Relaxed structures from a DFT study of C at the coincidence interface of Cu(111) with Ta-terminated WC-type TaN(0001)

They can include metastable forms and reference structures, such as a clean host or a free molecule. Learned potentials proposed many of the starting structures, and made any amorphous part.

A slab (Cu83N27Ta36), relaxed in r2SCAN with the first 30 atoms held:
146
Lattice="7.5849 4.3791 0 -7.5849 4.3791 0 0 0 36.35" pbc="T T F"
N 2.486 1.462 13.709
N -0.051 2.927 13.709
N 5.006 2.927 13.709
N -2.579 4.377 13.709
N 2.478 4.377 13.709
N 7.534 4.377 13.709
N -0.042 5.842 13.709
N 5.014 5.841 13.709
N 2.478 7.306 13.709
Ta -0.865 1.463 15.178
Ta -3.431 2.899 15.178
Ta 1.626 2.9 15.178
Ta -5.961 4.404 15.178
Ta -0.904 4.404 15.178
Ta 4.153 4.404 15.178
Ta -3.393 5.842 15.178
Ta 1.663 5.842 15.178
Ta -0.903 7.279 15.178
Cu -1.906 1.466 17.493
Cu 0.795 1.462 17.453
Cu -5.442 3.5 17.493
Cu -0.385 3.501 17.493
Cu 4.671 3.5 17.493
Cu -2.908 3.8 17.493
Cu 2.148 3.8 17.493
Cu -4.435 5.845 17.493
Cu -1.733 5.842 17.453
Cu 0.622 5.845 17.493
Cu 3.323 5.841 17.453
Cu -0.38 8.179 17.493
Ta -0.89 1.462 6.5
Ta -3.419 2.922 6.5
Ta 1.638 2.922 6.5
Ta -5.947 4.382 6.5
Ta -0.89 4.381 6.5
Ta 4.166 4.382 6.5
Ta -3.419 5.841 6.5
Ta 1.638 5.841 6.499
Ta -0.89 7.301 6.5
N 2.481 1.462 7.971
N -0.048 2.922 7.971
N 5.009 2.922 7.971
N -2.576 4.382 7.971
N 2.481 4.382 7.971
N 7.537 4.382 7.971
N -0.047 5.841 7.971
N 5.009 5.841 7.971
N 2.481 7.301 7.971
Ta -0.89 1.462 9.386
Ta -3.419 2.922 9.386
Ta 1.638 2.922 9.386
Ta -5.947 4.381 9.386
Ta -0.89 4.382 9.386
Ta 4.166 4.381 9.386
Ta -3.419 5.841 9.386
Ta 1.638 5.841 9.386
Ta -0.89 7.301 9.386
N 2.481 1.462 10.837
N -0.048 2.922 10.837
N 5.009 2.922 10.837
N -2.576 4.381 10.837
N 2.481 4.381 10.837
N 7.537 4.381 10.837
N -0.047 5.841 10.837
N 5.009 5.841 10.837
N 2.481 7.301 10.837
Ta -0.891 1.462 12.284
Ta -3.418 2.922 12.284
Ta 1.638 2.922 12.284
Ta -5.947 4.381 12.284
Ta -0.89 4.381 12.284
Ta 4.167 4.381 12.284
Ta -3.419 5.841 12.284
Ta 1.638 5.841 12.284
Ta -0.89 7.301 12.284
Cu -0.483 0.771 19.571
Cu -4.221 2.917 19.571
Cu -1.733 2.923 19.563
Cu 0.836 2.917 19.572
Cu 3.324 2.923 19.564
Cu -5.549 5.082 19.572
Cu -0.492 5.082 19.572
Cu 4.564 5.082 19.573
Cu -3.01 5.15 19.57
Cu 2.046 5.15 19.572
Cu -1.693 7.296 19.571
Cu 0.796 7.303 19.563
Cu -2.993 2.188 21.637
Cu -0.465 2.201 21.637
Cu 2.065 2.188 21.64
Cu -6.798 4.383 21.638
Cu -4.26 4.386 21.633
Cu -1.74 4.38 21.637
Cu 0.796 4.384 21.636
Cu 3.315 4.381 21.641
Cu 5.852 4.383 21.633
Cu -2.992 6.58 21.638
Cu -0.462 6.566 21.637
Cu 2.064 6.581 21.638
Cu -1.733 1.462 23.699
Cu 0.795 1.466 23.703
Cu -5.524 3.659 23.7
Cu -2.997 3.653 23.701
Cu -0.467 3.654 23.705
Cu 2.059 3.653 23.711
Cu 4.588 3.654 23.705
Cu -4.257 5.845 23.704
Cu -1.729 5.842 23.697
Cu 0.8 5.843 23.704
Cu 3.323 5.843 23.703
Cu -0.469 8.033 23.701
Cu -0.469 0.738 25.763
Cu -4.261 2.929 25.763
Cu -1.73 2.922 25.763
Cu 0.801 2.928 25.779
Cu 3.326 2.927 25.778
Cu -5.522 5.124 25.767
Cu -2.989 5.117 25.763
Cu -0.458 5.112 25.767
Cu 2.063 5.113 25.779
Cu 4.585 5.112 25.768
Cu -1.728 7.301 25.764
Cu 0.802 7.307 25.763
Cu -2.993 2.194 27.814
Cu -0.454 2.202 27.825
Cu -6.782 4.389 27.813
Cu -4.259 4.39 27.813
Cu -1.724 4.387 27.813
Cu 5.854 4.388 27.813
Cu -3.001 6.581 27.825
Cu -0.463 6.573 27.814
Cu 2.065 6.566 27.825
Cu 2.065 2.221 27.864
Cu 0.822 4.375 27.864
Cu 3.309 4.375 27.863
Cu 0.786 1.447 29.836
Cu -0.489 3.655 29.835
Cu 4.616 3.654 29.835
Cu -4.243 5.827 29.837
Cu 0.789 5.868 29.836
Cu 3.338 5.867 29.836
Cu -1.732 1.465 29.861
Cu -5.521 3.66 29.862
Cu -2.994 3.656 29.867
Cu -1.726 5.844 29.862
Cu -0.465 8.036 29.867

A slab (CCu84N27Ta36), relaxed in r2SCAN with the first 30 atoms held:
148
Lattice="7.5849 4.3791 0 -7.5849 4.3791 0 0 0 36.35" pbc="T T F"
N 2.486 1.462 13.709
N -0.051 2.927 13.709
N 5.006 2.927 13.709
N -2.579 4.377 13.709
N 2.478 4.377 13.709
N 7.534 4.377 13.709
N -0.042 5.842 13.709
N 5.014 5.842 13.709
N 2.478 7.306 13.709
Ta -0.865 1.463 15.178
Ta -3.431 2.9 15.178
Ta 1.625 2.899 15.178
Ta -5.961 4.404 15.178
Ta -0.904 4.404 15.178
Ta 4.153 4.404 15.178
Ta -3.393 5.842 15.178
Ta 1.663 5.842 15.178
Ta -0.903 7.279 15.178
Cu -1.906 1.466 17.493
Cu 0.795 1.462 17.453
Cu -5.442 3.501 17.493
Cu -0.385 3.501 17.493
Cu 4.671 3.501 17.493
Cu -2.908 3.8 17.493
Cu 2.148 3.8 17.493
Cu -4.435 5.845 17.493
Cu -1.733 5.841 17.453
Cu 0.622 5.845 17.493
Cu 3.323 5.841 17.453
Cu -0.38 8.179 17.493
Ta -0.89 1.462 6.5
Ta -3.419 2.922 6.5
Ta 1.638 2.922 6.5
Ta -5.947 4.382 6.5
Ta -0.89 4.382 6.5
Ta 4.166 4.382 6.5
Ta -3.419 5.841 6.5
Ta 1.638 5.841 6.5
Ta -0.89 7.301 6.5
N 2.481 1.462 7.971
N -0.048 2.922 7.971
N 5.009 2.922 7.971
N -2.576 4.382 7.971
N 2.481 4.382 7.971
N 7.537 4.382 7.971
N -0.048 5.842 7.971
N 5.009 5.841 7.971
N 2.481 7.301 7.971
Ta -0.89 1.462 9.386
Ta -3.419 2.922 9.386
Ta 1.638 2.922 9.386
Ta -5.947 4.382 9.386
Ta -0.89 4.382 9.386
Ta 4.166 4.382 9.386
Ta -3.419 5.841 9.386
Ta 1.638 5.841 9.386
Ta -0.89 7.301 9.386
N 2.481 1.462 10.837
N -0.048 2.922 10.837
N 5.009 2.922 10.837
N -2.576 4.382 10.837
N 2.48 4.381 10.837
N 7.537 4.381 10.837
N -0.047 5.842 10.837
N 5.009 5.841 10.837
N 2.481 7.301 10.837
Ta -0.891 1.462 12.284
Ta -3.418 2.922 12.284
Ta 1.638 2.922 12.284
Ta -5.947 4.381 12.284
Ta -0.89 4.381 12.284
Ta 4.166 4.381 12.284
Ta -3.419 5.841 12.284
Ta 1.638 5.841 12.284
Ta -0.89 7.301 12.284
Cu -0.48 0.771 19.57
Cu -4.22 2.918 19.569
Cu -1.731 2.925 19.565
Cu 0.837 2.919 19.572
Cu 3.326 2.924 19.562
Cu -5.546 5.081 19.573
Cu -3.009 5.15 19.573
Cu -0.491 5.08 19.57
Cu 4.563 5.082 19.573
Cu 2.047 5.151 19.573
Cu -1.692 7.295 19.572
Cu 0.799 7.302 19.564
Cu -2.99 2.189 21.635
Cu -0.462 2.202 21.634
Cu 2.069 2.188 21.634
Cu -6.794 4.381 21.635
Cu -4.257 4.383 21.636
Cu -1.736 4.384 21.641
Cu 0.798 4.386 21.636
Cu 3.318 4.38 21.64
Cu 5.855 4.384 21.629
Cu -2.992 6.58 21.64
Cu -0.461 6.566 21.634
Cu 2.069 6.58 21.64
Cu -1.725 1.466 23.696
Cu 0.802 1.466 23.695
Cu -5.52 3.657 23.702
Cu -2.99 3.653 23.704
Cu -0.462 3.656 23.703
Cu 2.062 3.652 23.704
Cu 4.594 3.657 23.703
Cu -4.257 5.843 23.703
Cu -1.727 5.849 23.703
Cu 0.803 5.847 23.703
Cu 3.333 5.843 23.703
Cu -0.464 8.034 23.697
Cu -0.462 0.736 25.757
Cu -4.255 2.926 25.764
Cu -1.724 2.921 25.769
Cu 0.799 2.922 25.771
Cu 3.33 2.926 25.765
Cu -5.524 5.116 25.771
Cu -2.99 5.116 25.766
Cu -0.463 5.116 25.764
Cu 2.066 5.116 25.766
Cu 4.599 5.117 25.771
Cu -1.723 7.309 25.771
Cu 0.8 7.309 25.769
Cu -2.99 2.202 27.827
Cu -0.458 2.185 27.839
Cu 2.072 2.2 27.827
Cu -6.79 4.394 27.839
Cu -4.262 4.396 27.817
Cu -1.722 4.378 27.818
Cu 0.806 4.375 27.817
Cu 3.346 4.393 27.819
Cu 5.876 4.396 27.84
Cu -2.976 6.585 27.82
Cu -0.457 6.573 27.827
Cu 2.062 6.582 27.819
Cu -1.817 1.532 29.945
Cu 0.897 1.522 29.949
Cu -5.514 3.66 29.872
Cu -3.02 3.682 29.852
Cu -0.457 3.658 29.872
Cu 2.105 3.679 29.852
Cu 4.605 3.662 29.875
Cu -1.721 5.81 29.854
Cu 0.81 5.808 29.853
Cu -4.216 5.868 29.852
Cu 3.302 5.867 29.855
Cu -0.452 7.924 29.944
C -0.466 0.734 30.877

A slab (CCu84N27Ta36), relaxed in r2SCAN with the first 30 atoms held:
148
Lattice="7.5849 4.3791 0 -7.5849 4.3791 0 0 0 36.35" pbc="T T F"
N 2.486 1.462 13.709
N -0.051 2.927 13.709
N 5.006 2.927 13.709
N -2.579 4.377 13.709
N 2.478 4.377 13.709
N 7.534 4.377 13.709
N -0.042 5.842 13.709
N 5.014 5.842 13.709
N 2.478 7.306 13.709
Ta -0.865 1.463 15.178
Ta -3.431 2.9 15.178
Ta 1.625 2.899 15.178
Ta -5.961 4.404 15.178
Ta -0.904 4.404 15.178
Ta 4.153 4.404 15.178
Ta -3.393 5.842 15.178
Ta 1.663 5.842 15.178
Ta -0.903 7.279 15.178
Cu -1.906 1.466 17.493
Cu 0.795 1.462 17.453
Cu -5.442 3.501 17.493
Cu -0.385 3.501 17.493
Cu 4.671 3.501 17.493
Cu -2.908 3.8 17.493
Cu 2.148 3.8 17.493
Cu -4.435 5.845 17.493
Cu -1.733 5.841 17.453
Cu 0.622 5.845 17.493
Cu 3.323 5.841 17.453
Cu -0.38 8.179 17.493
Ta -0.89 1.462 6.5
Ta -3.419 2.922 6.5
Ta 1.638 2.922 6.5
Ta -5.947 4.382 6.5
Ta -0.89 4.382 6.5
Ta 4.166 4.382 6.5
Ta -3.419 5.841 6.5
Ta 1.638 5.841 6.5
Ta -0.89 7.301 6.5
N 2.481 1.462 7.971
N -0.048 2.922 7.971
N 5.009 2.922 7.971
N -2.576 4.382 7.971
N 2.481 4.382 7.971
N 7.537 4.382 7.971
N -0.048 5.842 7.971
N 5.009 5.842 7.971
N 2.481 7.301 7.971
Ta -0.89 1.462 9.386
Ta -3.419 2.922 9.386
Ta 1.638 2.922 9.386
Ta -5.947 4.382 9.386
Ta -0.89 4.382 9.386
Ta 4.166 4.382 9.386
Ta -3.419 5.841 9.386
Ta 1.638 5.841 9.386
Ta -0.89 7.301 9.386
N 2.481 1.462 10.837
N -0.048 2.922 10.837
N 5.009 2.922 10.837
N -2.576 4.382 10.837
N 2.48 4.381 10.837
N 7.537 4.381 10.837
N -0.047 5.841 10.837
N 5.009 5.841 10.837
N 2.48 7.301 10.837
Ta -0.891 1.462 12.284
Ta -3.419 2.922 12.284
Ta 1.638 2.922 12.284
Ta -5.947 4.381 12.284
Ta -0.89 4.381 12.284
Ta 4.166 4.381 12.284
Ta -3.419 5.841 12.284
Ta 1.637 5.841 12.284
Ta -0.89 7.301 12.284
Cu -0.482 0.77 19.571
Cu -4.219 2.916 19.571
Cu -1.73 2.923 19.563
Cu 0.837 2.918 19.571
Cu 3.326 2.922 19.563
Cu -5.548 5.081 19.572
Cu -3.009 5.149 19.571
Cu -0.491 5.081 19.573
Cu 2.046 5.15 19.571
Cu 4.566 5.08 19.571
Cu -1.691 7.297 19.572
Cu 0.798 7.302 19.564
Cu -2.989 2.186 21.636
Cu -0.462 2.201 21.637
Cu 2.067 2.188 21.636
Cu -6.795 4.382 21.637
Cu -4.259 4.383 21.633
Cu -1.738 4.381 21.636
Cu 0.799 4.383 21.636
Cu 3.319 4.38 21.638
Cu 5.855 4.384 21.637
Cu -2.99 6.58 21.634
Cu -0.46 6.566 21.636
Cu 2.067 6.579 21.636
Cu -1.725 1.465 23.702
Cu 0.803 1.464 23.701
Cu -5.519 3.656 23.702
Cu -2.992 3.653 23.701
Cu -0.464 3.656 23.702
Cu 2.065 3.653 23.703
Cu 4.594 3.654 23.702
Cu -4.254 5.843 23.7
Cu -1.728 5.843 23.699
Cu 0.804 5.846 23.702
Cu 3.33 5.845 23.701
Cu -0.462 8.032 23.703
Cu -0.459 0.734 25.766
Cu -4.255 2.928 25.771
Cu -1.727 2.924 25.765
Cu 0.803 2.923 25.764
Cu 3.33 2.923 25.765
Cu -5.516 5.112 25.771
Cu -2.993 5.112 25.77
Cu -0.465 5.113 25.766
Cu 2.067 5.117 25.765
Cu 4.593 5.116 25.764
Cu -1.729 7.302 25.766
Cu 0.803 7.304 25.769
Cu -2.981 2.199 27.827
Cu -0.449 2.191 27.821
Cu 2.075 2.2 27.827
Cu -6.775 4.378 27.832
Cu -1.726 4.379 27.828
Cu 0.804 4.388 27.809
Cu 3.334 4.396 27.82
Cu 5.863 4.384 27.809
Cu -2.994 6.576 27.828
Cu -0.471 6.569 27.822
Cu 2.066 6.582 27.832
Cu -4.25 4.387 27.857
Cu -1.669 1.433 29.851
Cu 0.82 1.461 29.875
Cu -0.408 3.629 29.852
Cu 2.067 3.72 29.851
Cu 4.601 3.713 29.852
Cu -1.744 5.833 29.879
Cu 0.757 5.823 29.852
Cu 3.337 5.86 29.875
Cu -0.502 8.005 29.852
Cu -5.631 3.588 29.96
Cu -2.848 3.565 29.95
Cu -4.26 6.012 29.95
C -4.224 4.402 30.792

A slab (CCu84N27Ta36), relaxed in r2SCAN with the first 30 atoms held:
148
Lattice="7.5849 4.3791 0 -7.5849 4.3791 0 0 0 36.35" pbc="T T F"
N 2.486 1.462 13.709
N -0.051 2.927 13.709
N 5.006 2.927 13.709
N -2.579 4.377 13.709
N 2.478 4.377 13.709
N 7.534 4.377 13.709
N -0.042 5.842 13.709
N 5.014 5.842 13.709
N 2.478 7.306 13.709
Ta -0.865 1.463 15.178
Ta -3.431 2.9 15.178
Ta 1.625 2.899 15.178
Ta -5.961 4.404 15.178
Ta -0.904 4.404 15.178
Ta 4.153 4.404 15.178
Ta -3.393 5.842 15.178
Ta 1.663 5.842 15.178
Ta -0.903 7.279 15.178
Cu -1.906 1.466 17.493
Cu 0.795 1.462 17.453
Cu -5.442 3.501 17.493
Cu -0.385 3.501 17.493
Cu 4.671 3.501 17.493
Cu -2.908 3.8 17.493
Cu 2.148 3.8 17.493
Cu -4.435 5.845 17.493
Cu -1.733 5.841 17.453
Cu 0.622 5.845 17.493
Cu 3.323 5.841 17.453
Cu -0.38 8.179 17.493
Ta -0.89 1.462 6.5
Ta -3.419 2.922 6.5
Ta 1.638 2.922 6.5
Ta -5.947 4.382 6.5
Ta -0.89 4.382 6.5
Ta 4.166 4.382 6.5
Ta -3.419 5.841 6.5
Ta 1.638 5.841 6.5
Ta -0.89 7.301 6.5
N 2.481 1.462 7.971
N -0.048 2.922 7.971
N 5.009 2.922 7.971
N -2.576 4.382 7.971
N 2.48 4.382 7.971
N 7.537 4.382 7.971
N -0.048 5.842 7.971
N 5.009 5.842 7.971
N 2.48 7.301 7.971
Ta -0.891 1.462 9.386
Ta -3.419 2.922 9.386
Ta 1.638 2.922 9.386
Ta -5.947 4.382 9.386
Ta -0.89 4.382 9.386
Ta 4.166 4.382 9.386
Ta -3.419 5.841 9.386
Ta 1.638 5.841 9.386
Ta -0.89 7.301 9.386
N 2.481 1.462 10.837
N -0.048 2.922 10.837
N 5.009 2.922 10.837
N -2.576 4.382 10.837
N 2.48 4.381 10.837
N 7.537 4.381 10.837
N -0.047 5.842 10.837
N 5.009 5.841 10.837
N 2.48 7.301 10.837
Ta -0.891 1.462 12.284
Ta -3.418 2.922 12.284
Ta 1.638 2.922 12.284
Ta -5.947 4.381 12.284
Ta -0.89 4.381 12.284
Ta 4.166 4.381 12.284
Ta -3.419 5.841 12.284
Ta 1.638 5.841 12.284
Ta -0.89 7.301 12.284
Cu -0.479 0.772 19.573
Cu -4.22 2.915 19.575
Cu -1.731 2.923 19.562
Cu 0.837 2.919 19.57
Cu 3.326 2.923 19.564
Cu -5.548 5.08 19.571
Cu -3.01 5.148 19.57
Cu -0.493 5.083 19.576
Cu 2.046 5.15 19.571
Cu 4.567 5.081 19.571
Cu -1.691 7.298 19.57
Cu 0.797 7.302 19.562
Cu -2.987 2.185 21.639
Cu -0.462 2.203 21.638
Cu 2.067 2.187 21.632
Cu -6.792 4.38 21.639
Cu -4.259 4.381 21.634
Cu -1.741 4.38 21.639
Cu 0.795 4.385 21.634
Cu 3.319 4.383 21.633
Cu 5.858 4.386 21.634
Cu -2.989 6.579 21.632
Cu -0.461 6.569 21.639
Cu 2.063 6.578 21.638
Cu -1.72 1.467 23.706
Cu 0.803 1.466 23.7
Cu -5.517 3.652 23.707
Cu -2.992 3.65 23.707
Cu -0.465 3.659 23.707
Cu 2.063 3.657 23.692
Cu 4.597 3.658 23.692
Cu -4.252 5.841 23.691
Cu -1.725 5.844 23.7
Cu 0.8 5.846 23.706
Cu 3.331 5.844 23.699
Cu -0.46 8.036 23.707
Cu 3.332 2.925 25.731
Cu -0.457 0.737 25.776
Cu -4.254 2.92 25.779
Cu -1.726 2.924 25.77
Cu 0.8 2.927 25.766
Cu -5.518 5.112 25.766
Cu -2.991 5.112 25.765
Cu -0.466 5.117 25.779
Cu 2.064 5.114 25.765
Cu 4.597 5.115 25.766
Cu -1.724 7.306 25.766
Cu 0.803 7.303 25.77
Cu -2.979 2.182 27.832
Cu -0.451 2.209 27.831
Cu 2.056 2.188 27.817
Cu -6.765 4.385 27.831
Cu -4.25 4.355 27.84
Cu -1.736 4.384 27.831
Cu 0.779 4.402 27.84
Cu 3.33 4.403 27.821
Cu 5.887 4.401 27.837
Cu -2.973 6.563 27.82
Cu -0.467 6.589 27.832
Cu 2.062 6.564 27.831
C 3.332 2.924 29.151
Cu -1.676 1.497 29.895
Cu 0.799 1.462 29.899
Cu -5.515 3.609 29.896
Cu -2.975 3.604 29.898
Cu -0.499 3.678 29.896
Cu -1.704 5.837 29.902
Cu 0.768 5.881 29.898
Cu 3.337 5.865 29.902
Cu -0.408 8.059 29.895
Cu 1.914 3.759 30.038
Cu 4.762 3.75 30.032
Cu -4.239 5.657 30.039

A slab (Cu84N27Ta36), relaxed in r2SCAN with the first 30 atoms held:
147
Lattice="7.5849 4.3791 0 -7.5849 4.3791 0 0 0 36.35" pbc="T T F"
N 2.486 1.462 13.709
N -0.051 2.927 13.709
N 5.006 2.927 13.709
N -2.579 4.377 13.709
N 2.478 4.377 13.709
N 7.534 4.377 13.709
N -0.042 5.842 13.709
N 5.014 5.842 13.709
N 2.478 7.306 13.709
Ta -0.865 1.463 15.178
Ta -3.431 2.9 15.178
Ta 1.625 2.899 15.178
Ta -5.961 4.404 15.178
Ta -0.904 4.404 15.178
Ta 4.153 4.404 15.178
Ta -3.393 5.842 15.178
Ta 1.663 5.842 15.178
Ta -0.903 7.279 15.178
Cu -1.906 1.466 17.493
Cu 0.795 1.462 17.453
Cu -5.442 3.501 17.493
Cu -0.385 3.501 17.493
Cu 4.671 3.501 17.493
Cu -2.908 3.8 17.493
Cu 2.148 3.8 17.493
Cu -4.435 5.845 17.493
Cu -1.733 5.841 17.453
Cu 0.622 5.845 17.493
Cu 3.323 5.841 17.453
Cu -0.38 8.179 17.493
Ta -0.89 1.462 6.5
Ta -3.419 2.922 6.499
Ta 1.638 2.922 6.5
Ta -5.947 4.382 6.499
Ta -0.89 4.382 6.5
Ta 4.166 4.382 6.499
Ta -3.419 5.841 6.499
Ta 1.638 5.842 6.499
Ta -0.89 7.301 6.499
N 2.481 1.462 7.97
N -0.048 2.922 7.971
N 5.009 2.922 7.971
N -2.576 4.381 7.97
N 2.48 4.382 7.97
N 7.537 4.382 7.97
N -0.047 5.842 7.97
N 5.008 5.842 7.97
N 2.481 7.301 7.97
Ta -0.89 1.462 9.386
Ta -3.419 2.922 9.385
Ta 1.638 2.922 9.386
Ta -5.947 4.382 9.385
Ta -0.89 4.382 9.386
Ta 4.166 4.382 9.386
Ta -3.419 5.841 9.386
Ta 1.638 5.842 9.385
Ta -0.89 7.301 9.386
N 2.481 1.462 10.837
N -0.048 2.922 10.836
N 5.009 2.922 10.837
N -2.576 4.382 10.837
N 2.48 4.382 10.837
N 7.537 4.382 10.837
N -0.047 5.842 10.837
N 5.009 5.841 10.837
N 2.481 7.301 10.836
Ta -0.891 1.462 12.284
Ta -3.418 2.922 12.284
Ta 1.638 2.922 12.284
Ta -5.947 4.381 12.284
Ta -0.89 4.381 12.284
Ta 4.166 4.381 12.284
Ta -3.419 5.841 12.284
Ta 1.638 5.841 12.284
Ta -0.89 7.301 12.284
Cu -0.471 0.783 19.569
Cu -4.21 2.929 19.569
Cu -1.722 2.935 19.562
Cu 0.847 2.929 19.569
Cu 3.335 2.935 19.562
Cu -5.539 5.093 19.572
Cu -0.482 5.093 19.572
Cu 4.575 5.093 19.572
Cu -3 5.162 19.568
Cu 2.057 5.162 19.569
Cu -1.681 7.308 19.569
Cu 0.807 7.314 19.562
Cu -2.973 2.208 21.635
Cu -0.445 2.221 21.633
Cu 2.084 2.208 21.635
Cu -6.779 4.402 21.636
Cu -4.242 4.405 21.63
Cu -1.722 4.402 21.636
Cu 0.815 4.405 21.63
Cu 3.335 4.402 21.636
Cu 5.871 4.405 21.63
Cu -2.974 6.601 21.633
Cu -0.445 6.587 21.635
Cu 2.083 6.601 21.633
Cu -1.704 1.493 23.698
Cu 0.822 1.493 23.697
Cu -5.498 3.684 23.699
Cu -2.971 3.682 23.699
Cu -0.442 3.684 23.699
Cu 2.085 3.682 23.699
Cu 4.615 3.684 23.699
Cu -4.232 5.872 23.698
Cu -1.706 5.872 23.697
Cu 0.824 5.872 23.698
Cu 3.351 5.872 23.697
Cu -0.443 8.061 23.699
Cu -0.434 0.771 25.762
Cu -4.227 2.961 25.763
Cu -1.698 2.961 25.762
Cu 0.83 2.961 25.763
Cu 3.359 2.961 25.762
Cu -5.491 5.151 25.763
Cu -2.962 5.15 25.762
Cu -0.434 5.151 25.763
Cu 2.095 5.15 25.762
Cu 4.622 5.151 25.763
Cu -1.698 7.34 25.763
Cu 0.83 7.34 25.762
Cu -2.954 2.238 27.822
Cu -0.426 2.238 27.822
Cu 2.102 2.238 27.822
Cu -6.747 4.427 27.821
Cu -4.218 4.428 27.821
Cu -1.69 4.428 27.821
Cu 0.838 4.428 27.821
Cu 3.367 4.428 27.821
Cu 5.895 4.428 27.821
Cu -2.954 6.617 27.822
Cu -0.426 6.618 27.822
Cu 2.103 6.617 27.822
Cu -1.688 1.511 29.863
Cu 0.841 1.511 29.863
Cu -5.48 3.701 29.862
Cu -2.953 3.701 29.862
Cu -0.424 3.701 29.862
Cu 2.104 3.701 29.862
Cu 4.633 3.701 29.862
Cu -4.216 5.89 29.863
Cu -1.688 5.89 29.863
Cu 0.84 5.89 29.863
Cu 3.369 5.89 29.863
Cu -0.424 8.08 29.862
